Relaxed structures: GeBiSe3

In GeBiSe3, a fraction x of the Bi atoms was replaced by Sb. Every composition used one cell of 10 atoms with 2 of these sites, and the atoms and the lattice relaxed.

GeBiSe3 (R-3), relaxed in r2SCAN+rVV10 (our DFT code):
{"group": "R-3", "cell": {"a": 6.87, "c": 20.414}, "sites": [["Bi", "6c", 0, 0, 0.1667], ["Ge", "6c", 0, 0, 0.4416], ["Se", "18f", 0.0003, 0.6702, 0.5925]]}

Ge2BiSbSe6 (R3), relaxed in rVV10 (our DFT code):
{"group": "R3", "cell": {"a": 6.974, "c": 20.028}, "sites": [["Bi", "3a", 0, 0, 0.167], ["Ge", "3a", 0, 0, 0.4393], ["Ge", "3a", 0, 0, 0.5609], ["Sb", "3a", 0, 0, 0.8329], ["Se", "9b", 0.0054, 0.3367, 0.4048], ["Se", "9b", 0.0085, 0.6697, 0.5952]]}

Ge2BiSbSe6 (R3), relaxed in LDA (GPAW):
{"group": "R3", "cell": {"a": 6.759, "c": 19.255}, "sites": [["Bi", "3a", 0, 0, 0.1663], ["Ge", "3a", 0, 0, 0.4387], ["Ge", "3a", 0, 0, 0.5617], ["Sb", "3a", 0, 0, 0.8335], ["Se", "9b", 0.0077, 0.667, 0.5967], ["Se", "9b", 0.0091, 0.3405, 0.4032]]}

Ge2BiSbSe6 (R3), relaxed in optPBE-vdW (VASP):
{"group": "R3", "cell": {"a": 6.942, "c": 20.781}, "sites": [["Bi", "3a", 0, 0, 0.1667], ["Ge", "3a", 0, 0, 0.4418], ["Ge", "3a", 0, 0, 0.5584], ["Sb", "3a", 0, 0, 0.8332], ["Se", "9b", 0.0068, 0.3372, 0.4084], ["Se", "9b", 0.0071, 0.6694, 0.5916]]}

Ge2BiSbSe6 (R3), relaxed in r2SCAN+rVV10 (our DFT code):
{"group": "R3", "cell": {"a": 6.821, "c": 20.333}, "sites": [["Bi", "3a", 0, 0, 0.8336], ["Ge", "3a", 0, 0, 0.4413], ["Ge", "3a", 0, 0, 0.5584], ["Sb", "3a", 0, 0, 0.1665], ["Se", "9b", 0.0033, 0.6633, 0.7412], ["Se", "9b", 0.0034, 0.3411, 0.9255]]}

Ge2BiSbSe6 (R3), relaxed in HSE06+D3(BJ) (VASP):
{"group": "R3", "cell": {"a": 6.731, "c": 19.606}, "sites": [["Bi", "3a", 0, 0, 0.8336], ["Ge", "3a", 0, 0, 0.4394], ["Ge", "3a", 0, 0, 0.5602], ["Sb", "3a", 0, 0, 0.1666], ["Se", "9b", 0.0014, 0.6742, 0.0719], ["Se", "9b", 0.0027, 0.3273, 0.2615]]}

GeSbSe3 (R-3), relaxed in optPBE-vdW (VASP):
{"group": "R-3", "cell": {"a": 6.896, "c": 20.701}, "sites": [["Ge", "6c", 0, 0, 0.4416], ["Sb", "6c", 0, 0, 0.167], ["Se", "18f", 0.0009, 0.3374, 0.4088]]}

GeSbSe3 (R-3), relaxed in r2SCAN+rVV10 (our DFT code):
{"group": "R-3", "cell": {"a": 6.774, "c": 20.245}, "sites": [["Ge", "6c", 0, 0, 0.4413], ["Sb", "6c", 0, 0, 0.1669], ["Se", "18f", 0.0016, 0.6647, 0.4082]]}

GeSbSe3 (R-3), relaxed in LDA (CP2K):
{"group": "R-3", "cell": {"a": 6.72, "c": 19.333}, "sites": [["Ge", "6c", 0, 0, 0.4393], ["Sb", "6c", 0, 0, 0.1664], ["Se", "18f", 0.0013, 0.338, 0.4042]]}
